Relaxed crystal structures

CuMo2O7 (P-1), relaxed in r2SCAN+U:
{"group": "P-1", "cell": {"a": 5.428, "b": 6.471, "c": 8.085, "alpha": 92.86, "beta": 92.9, "gamma": 95.64}, "sites": [["Cu", "2i", 0.8468, 0.3052, 0.5889], ["Mo", "2i", 0.3235, 0.21, 0.3114], ["Mo", "2i", 0.2132, 0.1512, 0.9158], ["O", "2i", 0.0288, 0.0859, 0.1274], ["O", "2i", 0.3804, 0.3163, 0.0894], ["O", "2i", 0.4602, 0.0478, 0.8232], ["O", "2i", 0.0796, 0.3157, 0.7813], ["O", "2i", 0.6111, 0.3037, 0.4076], ["O", "2i", 0.2187, -0.0116, 0.4163], ["O", "2i", 0.135, 0.3952, 0.3903]]}

AgMo2O7 (P-1), relaxed in r2SCAN+U:
{"group": "P-1", "cell": {"a": 5.56, "b": 6.767, "c": 8.28, "alpha": 95.93, "beta": 91.27, "gamma": 94.32}, "sites": [["Ag", "2i", 0.8362, 0.304, 0.604], ["Mo", "2i", 0.3298, 0.2046, 0.3095], ["Mo", "2i", 0.2028, 0.1472, 0.9214], ["O", "2i", 0.0688, 0.0516, 0.1294], ["O", "2i", 0.3776, 0.2983, 0.0892], ["O", "2i", 0.4269, 0.0293, 0.8156], ["O", "2i", 0.0844, 0.3212, 0.8067], ["O", "2i", 0.5977, 0.3144, 0.4051], ["O", "2i", 0.2409, 0.005, 0.4223], ["O", "2i", 0.1256, 0.3808, 0.376]]}

AgMo3O10 (P2/c), relaxed in r2SCAN+U:
{"group": "P2/c", "cell": {"a": 11.308, "b": 3.96, "c": 9.458, "beta": 115.74}, "sites": [["Ag", "2d", 0.5, 0, 0], ["Mo", "2e", 0, 0.0003, 0.25], ["Mo", "4g", 0.2555, 0.3167, 0.1364], ["O", "4g", 0.2323, 0.7549, 0.1203], ["O", "4g", 0.3341, 0.2554, 0.3412], ["O", "4g", 0.0756, 0.2466, 0.1568], ["O", "4g", 0.1225, 0.2445, 0.8975], ["O", "4g", 0.3892, 0.2565, 0.0924]]}

AgMo3O10 (P2/c), relaxed in HSE06:
{"group": "P2/c", "cell": {"a": 11.414, "b": 4.033, "c": 9.596, "beta": 115.21}, "sites": [["Ag", "2d", 0.5, 0, 0], ["Mo", "2e", 0, 0, 0.25], ["Mo", "4g", 0.254, 0.3147, 0.1303], ["O", "4g", 0.2328, 0.739, 0.1183], ["O", "4g", 0.35, 0.2498, 0.3252], ["O", "4g", 0.0912, 0.2391, 0.1798], ["O", "4g", 0.1059, 0.2388, 0.9047], ["O", "4g", 0.3667, 0.2491, 0.0564]]}

AgMo3O10 (P2/c), relaxed in r2SCAN+U:
{"group": "P2/c", "cell": {"a": 11.5, "b": 3.853, "c": 9.638, "beta": 115.91}, "sites": [["Ag", "2d", 0.5, 0, 0], ["Mo", "2e", 0, -0.0053, 0.25], ["Mo", "4g", 0.2563, 0.2, 0.1349], ["O", "4g", 0.2321, 0.7443, 0.1177], ["O", "4g", 0.3361, 0.2485, 0.3372], ["O", "4g", 0.079, 0.245, 0.1637], ["O", "4g", 0.1198, 0.2518, 0.9003], ["O", "4g", 0.3883, 0.2463, 0.0912]]}

AgMo3O10 (Pnna), relaxed in r2SCAN+U:
{"group": "Pnna", "cell": {"a": 13.945, "b": 11.712, "c": 6.969}, "sites": [["Ag", "4a", 0, 0, 0], ["Mo", "4c", 0.25, 0, 0.094], ["Mo", "4d", 0.1204, 0.25, 0.25], ["Mo", "4d", 0.5687, 0.25, 0.25], ["O", "8e", 0.0056, 0.6327, 0.2779], ["O", "8e", 0.0427, 0.1376, 0.2361], ["O", "8e", 0.1403, 0.2383, 0.5338], ["O", "8e", 0.1482, 0.5119, 0.5555], ["O", "8e", 0.2367, 0.1257, 0.234]]}

AgMo3O10 (P-4m2), relaxed in r2SCAN+U:
{"group": "P-4m2", "cell": {"a": 7.137, "c": 5.337}, "sites": [["Ag", "1a", 0, 0, 0], ["Mo", "1b", 0.5, 0.5, 0], ["Mo", "2g", 0, 0.5, 0.1879], ["O", "2g", 0, 0.5, 0.5061], ["O", "4j", 0.2883, 0, 0.9822], ["O", "4k", 0.2948, 0.5, 0.1856]]}
